Relaxed structures: Al0.75Ga0.25P/Al0.625Ga0.375P on Al0.75Ga0.25P(110)

Each layer is strained to the substrate's lattice, and an alloy is one quasirandom cell.

Bulk Al0.625Ga0.375P, strained in its (110) plane (Al0.625Ga0.375P), relaxed in r2SCAN+rVV10:
{"group": "Pm", "cell": {"a": 7.711, "b": 7.716, "c": 10.912, "beta": 90.0}, "sites": [["Al", "1a", 0.1247, 0, 0.9997], ["Al", "1a", 0.1251, 0, 0.5002], ["Al", "1a", 0.6254, 0, 0.9999], ["Al", "1b", 0.1246, 0.5, 0.9996], ["Al", "2c", 0.3751, 0.2502, 0.7495], ["Al", "2c", 0.3752, 0.2502, 0.2503], ["Al", "2c", 0.8749, 0.2502, 0.2502], ["Ga", "1a", 0.6252, 0, 0.5003], ["Ga", "1b", 0.1249, 0.5, 0.5004], ["Ga", "1b", 0.6251, 0.5, 0.5003], ["Ga", "1b", 0.6253, 0.5, 0.9997], ["Ga", "2c", 0.8746, 0.2502, 0.7498], ["P", "1a", 0.375, 0, 0.125], ["P", "1a", 0.3752, 0, 0.6251], ["P", "1a", 0.875, 0, 0.6251], ["P", "1a", 0.8751, 0, 0.1253], ["P", "1b", 0.375, 0.5, 0.1249], ["P", "1b", 0.3751, 0.5, 0.625], ["P", "1b", 0.8749, 0.5, 0.625], ["P", "1b", 0.8749, 0.5, 0.1251], ["P", "2c", 0.1249, 0.2502, 0.3752], ["P", "2c", 0.125, 0.25, 0.8746], ["P", "2c", 0.6249, 0.2501, 0.8748], ["P", "2c", 0.6252, 0.2501, 0.3753]]}

A superlattice of the two layers (44 Al, 20 Ga and 64 P atoms), relaxed in r2SCAN:
128
Lattice="7.716 0 0 0 10.912 0 0 0 30.8571" pbc="T T T"
Al 0 -0.001 0.963
P 1.93 4.091 0.965
P 5.786 4.093 0.963
Al 0.002 5.456 0.965
Al 3.856 5.456 0.965
P 1.929 9.545 0.965
P 5.787 9.545 0.964
Al 3.858 10.91 0.963
P 0.001 1.364 2.895
P 3.857 1.364 2.894
Al 1.929 2.73 2.895
Al 5.787 2.73 2.895
P 0 6.821 2.895
P 3.858 6.819 2.894
Al 1.931 8.181 2.897
Al 5.786 8.182 2.897
Al 0 0 4.825
P 1.929 4.093 4.824
P 5.787 4.094 4.824
Ga 0.001 5.458 4.824
Ga 3.857 5.458 4.824
P 1.928 9.548 4.823
P 5.788 9.548 4.823
Ga 3.857 10.91 4.824
Ga 1.93 8.183 6.749
Al 5.786 8.185 6.749
P 0 1.365 6.752
P 3.858 1.365 6.752
Al 1.929 2.729 6.752
Al 5.787 2.729 6.751
P -0.001 6.821 6.752
P 3.859 6.82 6.753
Al 0 -0.001 8.681
P 1.93 4.091 8.682
P 5.786 4.093 8.681
Al 0.002 5.456 8.682
Al 3.856 5.456 8.682
P 1.929 9.545 8.683
P 5.787 9.545 8.682
Al 3.858 10.91 8.68
P 0.001 1.364 10.613
P 3.857 1.364 10.612
Al 1.929 2.73 10.613
Al 5.787 2.73 10.612
P 0 6.821 10.612
P 3.858 6.819 10.611
Al 1.931 8.181 10.614
Al 5.786 8.182 10.614
Al 0 0 12.542
P 1.929 4.093 12.541
P 5.787 4.094 12.542
Ga 0.001 5.458 12.542
Ga 3.857 5.458 12.542
P 1.928 9.548 12.54
P 5.788 9.548 12.54
Ga 3.857 10.91 12.542
P 0 1.365 14.469
P 3.858 1.365 14.469
Al 1.929 2.729 14.469
Al 5.787 2.729 14.469
P -0.001 6.821 14.47
P 3.859 6.82 14.471
Ga 1.93 8.183 14.467
Al 5.786 8.185 14.466
P 1.93 4.094 16.397
P 5.786 4.094 16.397
Al 0 5.458 16.4
Ga 3.858 5.46 16.398
P 1.929 9.544 16.398
P 5.787 9.544 16.398
Al 0 10.909 16.396
Al 3.858 10.908 16.396
P 0 1.364 18.327
P 3.858 1.363 18.327
Al 1.931 2.731 18.328
Al 5.785 2.731 18.328
P 0 6.821 18.328
P 3.858 6.819 18.327
Al 1.93 8.179 18.327
Al 5.786 8.179 18.327
P 1.93 4.095 20.256
P 5.786 4.095 20.256
Ga 0 5.459 20.256
Ga 3.858 5.459 20.255
P 1.929 9.546 20.253
P 5.786 9.546 20.253
Al 0 10.911 20.258
Ga 3.858 10.909 20.257
P 0 1.367 22.182
P 3.858 1.365 22.181
Al 1.931 2.731 22.181
Al 5.785 2.731 22.181
P 0 6.821 22.182
P 3.858 6.82 22.181
Ga 1.93 8.181 22.179
Ga 5.786 8.181 22.179
P 1.93 4.094 24.109
P 5.786 4.094 24.109
Al 0 5.458 24.111
Ga 3.858 5.46 24.109
P 1.929 9.544 24.11
P 5.787 9.544 24.11
Al 0 10.909 24.107
Al 3.858 10.908 24.107
P 0 1.364 26.038
P 3.858 1.363 26.038
Al 1.931 2.731 26.039
Al 5.785 2.731 26.039
P 0 6.821 26.039
P 3.858 6.819 26.038
Al 1.93 8.179 26.039
Al 5.786 8.179 26.039
P 1.93 4.095 27.967
P 5.786 4.095 27.967
Ga 0 5.459 27.967
Ga 3.858 5.459 27.966
P 1.929 9.546 27.965
P 5.786 9.546 27.965
Al 0 10.911 27.969
Ga 3.858 10.909 27.968
P 0 1.367 29.894
P 3.858 1.365 29.893
Al 1.931 2.731 29.892
Al 5.785 2.731 29.892
P 0 6.821 29.893
P 3.858 6.82 29.892
Ga 1.93 8.181 29.89
Ga 5.786 8.181 29.89
